Relaxed structures from a DFT study of Cu on Zn's site next to F on O's site in ZnO (P63mc)

They can include metastable forms, forms that only their symmetry keeps from distorting, and reference structures, such as a clean host or a free molecule. Many lattices were held, and may come from another functional. Learned potentials proposed many of the starting structures, and made any amorphous part.

A supercell with the defect (1 Cu, 1 F, 69 O and 69 Zn atoms), relaxed in r2SCAN:
140
Lattice="0 11.2078 -5.2115 8.0885 -8.4059 -5.2115 -8.0885 -8.4059 -5.2115" pbc="T T T"
O -0.004 -9.357 -13.628
O -0.002 -3.72 -13.646
Zn 0.013 -7.46 -13.056
Zn 1.621 -4.694 -13.063
Zn -1.611 -4.67 -13.039
Zn -3.236 -1.879 -13.035
Zn 0.004 -1.863 -13.016
Zn 3.241 -1.866 -13.013
O -0.004 -7.483 -11.058
O 3.238 -7.48 -11.073
O -1.614 -4.672 -11.058
O 1.621 -4.666 -11.061
O -3.226 -1.88 -11.056
F -4.665 0.824 -11.125
O -1.607 0.927 -11.058
O 1.619 0.929 -11.052
O -0.005 -13.058 -11.042
O -1.621 -10.276 -11.039
O 1.625 -10.281 -11.036
O -3.237 -7.468 -11.049
O 0.002 -1.86 -11.04
O 3.24 -1.864 -11.037
O 4.84 0.933 -11.046
Cu -6.955 2.148 -10.579
Zn 1.618 -6.542 -10.457
Zn -0.01 -14.93 -10.412
Zn 1.627 -12.152 -10.414
Zn -1.626 -12.144 -10.417
Zn 0.005 -9.343 -10.427
Zn -1.607 -6.541 -10.436
Zn -3.227 -3.759 -10.423
Zn 0.007 -3.738 -10.443
Zn 3.229 -3.735 -10.426
Zn -4.861 -1.086 -10.372
Zn -1.616 -0.938 -10.418
Zn 1.624 -0.935 -10.413
Zn 4.862 -0.932 -10.414
Zn 0.016 1.869 -10.431
Zn 3.232 1.87 -10.426
Zn 6.463 1.873 -10.419
Zn -3.107 1.95 -10.374
O -4.846 -6.531 -8.459
O -1.615 -6.531 -8.454
O 1.619 -6.542 -8.467
O 0.001 -3.736 -8.459
O -6.487 1.873 -8.463
O -0.012 1.869 -8.455
O 1.612 4.668 -8.459
O 4.85 4.667 -8.451
O -1.623 -12.144 -8.439
O 1.623 -12.145 -8.437
O -3.228 -9.331 -8.438
O 0.003 -9.342 -8.445
O 3.239 -9.344 -8.445
O 4.855 -6.549 -8.448
O -6.47 -3.734 -8.443
O -3.24 -3.728 -8.449
O 3.24 -3.734 -8.441
O 6.472 -3.746 -8.433
O -4.854 -0.932 -8.444
O -1.623 -0.932 -8.446
O 1.617 -0.934 -8.434
O 4.852 -0.934 -8.434
O -3.239 1.865 -8.444
O 3.226 1.869 -8.447
O 6.456 1.868 -8.439
O -4.838 4.678 -8.422
O -1.623 4.667 -8.45
Zn -4.9 0.961 -7.859
Zn -1.607 -10.28 -7.828
Zn 1.623 -10.278 -7.821
Zn 4.855 -10.274 -7.81
Zn -3.232 -7.452 -7.827
Zn 0.003 -7.469 -7.834
Zn 3.23 -7.476 -7.83
Zn -4.854 -4.671 -7.808
Zn -1.618 -4.661 -7.831
Zn 1.619 -4.677 -7.845
Zn 4.852 -4.686 -7.822
Zn -6.476 -1.869 -7.792
Zn -3.233 -1.866 -7.804
Zn -0.005 -1.875 -7.83
Zn 3.237 -1.869 -7.811
Zn 6.462 -1.876 -7.806
Zn -1.619 0.93 -7.807
Zn 1.608 0.939 -7.828
Zn 4.847 0.939 -7.816
Zn -3.235 3.738 -7.789
Zn -0.004 3.738 -7.824
Zn 3.231 3.738 -7.83
Zn -1.613 6.536 -7.803
Zn 1.6 6.532 -7.832
O -0.003 -7.474 -5.851
O -6.419 -7.312 -5.856
O -1.616 -4.66 -5.853
O 1.612 -4.673 -5.859
O -0.005 -1.864 -5.853
O 1.615 0.947 -5.851
O 1.614 6.516 -5.852
O -0.106 9.211 -5.859
O -3.22 -7.458 -5.85
O 3.227 -7.472 -5.849
O 6.46 -7.462 -5.845
O 4.848 -4.67 -5.84
O -4.828 -4.641 -5.837
O -3.229 -1.858 -5.836
O 3.234 -1.864 -5.823
O -1.615 0.936 -5.838
O -3.241 3.723 -5.824
O -0.005 3.732 -5.848
O 3.235 3.739 -5.849
O -1.631 6.504 -5.832
Zn -4.807 -6.5 -5.177
Zn -1.598 -6.512 -5.212
Zn 1.614 -6.538 -5.227
Zn 4.845 -6.541 -5.221
Zn -3.218 -3.719 -5.199
Zn 0.002 -3.73 -5.23
Zn 3.227 -3.747 -5.237
Zn -4.85 -0.927 -5.211
Zn -1.614 -0.929 -5.205
Zn 1.602 -0.917 -5.242
Zn 4.862 -0.924 -5.221
Zn -3.246 1.852 -5.216
Zn -0.002 1.872 -5.209
Zn 3.235 1.872 -5.221
Zn -1.624 4.648 -5.196
Zn 1.611 4.642 -5.205
Zn -0.009 7.413 -5.17
O -0.004 -3.744 -3.255
O 1.61 -0.929 -3.255
O -3.228 -3.736 -3.224
O 3.229 -3.748 -3.238
O -1.615 -0.938 -3.234
O 0.006 1.867 -3.236
Zn 3.227 -1.867 -2.773
Zn 0 -1.879 -2.601
Zn -1.609 0.928 -2.611
Zn 1.629 0.941 -2.596
Zn 0.003 3.73 -2.591
